Relaxed surfaces of InHf3Ru4 (Im-3m)

Miller indices refer to the conventional cell with roughly a = 6.4 Å. A slab's termination, or an adsorbate's site, needn't be the most stable one. Unless it was free, the lattice is the bulk crystal's, which may come from another functional.

A (110) slab (9 Hf, 3 In and 12 Ru atoms), relaxed in r2SCAN with the first 8 atoms held:
24
Lattice="5.5664 0 0 -1.8555 5.2481 0 0 0 26.3624" pbc="T T F"
In 0 0 12.045
Ru 2.783 0 12.045
Ru -0.928 2.624 12.045
Hf 1.855 2.624 12.045
Ru 0.928 1.312 14.317
Hf 3.711 1.312 14.317
Hf 0 3.936 14.317
Ru 2.783 3.936 14.317
In 1.855 2.624 7.323
Hf 0 0 7.56
Ru 2.783 0 7.637
Ru -0.928 2.624 7.637
Hf 3.697 1.322 9.749
Hf 0.014 3.926 9.749
Ru 0.932 1.319 9.762
Ru 2.778 3.929 9.762
Hf 0 0 16.609
Ru 2.783 0 16.61
Ru -0.928 2.624 16.61
In 1.855 2.624 16.576
Ru 0.864 1.221 18.789
Hf 3.62 1.376 18.829
Hf 0.091 3.872 18.829
Ru 2.847 4.027 18.789

A (211) slab (12 Hf, 4 In and 16 Ru atoms), relaxed in r2SCAN with the first 16 atoms held:
32
Lattice="5.5664 0 0 0 9.0899 0 0 0 24.1841" pbc="T T F"
Hf 0 0 10.124
Ru 2.783 0 10.124
In 0 4.545 10.124
Ru 2.783 4.545 10.124
Ru 0.928 2.272 11.436
Hf 3.711 2.272 11.436
Ru 0.928 6.817 11.436
Hf 3.711 6.817 11.436
In 1.855 0 12.748
Ru 4.639 0 12.748
Hf 1.855 4.545 12.748
Ru 4.639 4.545 12.748
Hf 0 2.272 14.06
Ru 2.783 2.272 14.06
Hf 0 6.817 14.06
Ru 2.783 6.817 14.06
In 3.65 0 7.447
Ru 1.225 4.545 7.611
Ru 0.87 0 7.724
Hf 3.813 4.545 7.683
Hf 1.807 2.264 8.752
Ru 4.576 2.268 8.837
Hf 1.807 6.826 8.752
Ru 4.576 6.822 8.837
Ru 0.996 0 15.447
Hf 3.748 0 15.354
Ru 0.956 4.545 15.36
In 3.753 4.545 15.51
Ru 4.721 2.154 16.478
Ru 4.721 6.936 16.478
Hf 1.937 2.281 16.56
Hf 1.937 6.809 16.56

A (321) slab (18 Hf, 6 In and 24 Ru atoms), relaxed in r2SCAN with the first 16 atoms held:
48
Lattice="5.5664 0 0 -1.8555 13.885 0 0 0 24.4481" pbc="T T F"
Hf 1.855 5.455 10.936
Ru 4.639 5.455 10.936
Ru 0.928 12.397 10.936
Hf 3.711 12.397 10.936
In 0 2.975 11.795
Ru 2.783 2.975 11.795
Ru -0.928 9.918 11.795
Hf 1.855 9.918 11.795
Ru 0.928 0.496 12.653
Hf 3.711 0.496 12.653
Hf 0 7.438 12.653
Ru 2.783 7.438 12.653
Ru 0.928 4.959 13.512
Hf 3.711 4.959 13.512
In 0 11.901 13.512
Ru 2.783 11.901 13.512
Ru -0.582 8.376 7.628
Hf -0.079 1.449 7.657
Ru 2.791 1.492 7.748
Hf 2.006 8.388 7.704
In 1.84 12.791 8.178
Hf -0.074 5.965 8.368
Ru 2.701 5.921 8.464
Ru -0.967 12.971 8.492
Ru 0.887 3.466 9.158
Hf 3.679 3.462 9.225
Hf -0.028 10.421 9.153
Ru 2.759 10.423 9.247
Hf 1.861 0.98 10.093
Ru 4.626 0.972 10.092
Ru 0.963 7.935 10.087
In 3.752 7.94 10.116
Hf 1.891 2.477 14.358
Ru 4.678 2.464 14.36
Ru 0.895 9.398 14.359
Hf 3.668 9.429 14.362
Ru 2.871 0.014 15.208
Ru -0.92 6.955 15.19
Hf -1.773 13.879 15.261
In 1.878 6.887 15.367
Ru 2.876 4.384 15.933
Hf 0.007 4.408 16.038
Ru -0.952 11.265 16.037
Hf 1.771 11.458 16.061
Ru 0.946 2.034 16.704
Ru 2.664 9.148 16.74
Hf 0.011 8.904 16.795
In 3.746 1.945 16.983

A (100) slab (12 Hf, 4 In and 16 Ru atoms), relaxed in r2SCAN:
32
Lattice="6.4275 0 0 0 6.4275 0 0 0 27.8551" pbc="T T F"
Ru 1.501 1.496 7.792
Ru 4.926 1.496 7.792
In 3.214 3.279 8.995
Hf 3.214 0.065 9.072
Hf 0 3.155 9.111
Hf 0 0.009 9.215
Ru 1.617 1.636 10.726
Ru 4.81 1.636 10.726
Ru 1.621 4.813 10.684
Ru 4.807 4.813 10.684
In 0 0.011 12.335
Hf 3.214 0.004 12.307
Hf 0 3.245 12.328
Hf 3.214 3.226 12.32
Ru 1.606 1.626 13.921
Ru 4.821 1.626 13.921
Ru 1.608 4.84 13.934
Ru 4.82 4.84 13.934
Hf 0 0.013 15.535
Hf 3.214 0.031 15.527
Hf 0 3.218 15.548
In 3.214 3.225 15.52
Ru 1.596 4.85 17.129
Ru 4.831 4.85 17.129
Ru 1.593 1.6 17.171
Ru 4.835 1.6 17.171
Hf 3.214 3.222 18.64
Hf 3.214 6.369 18.744
Hf 0 3.279 18.783
In 0 0.065 18.86
Ru 1.713 4.709 20.063
Ru 4.715 4.709 20.063
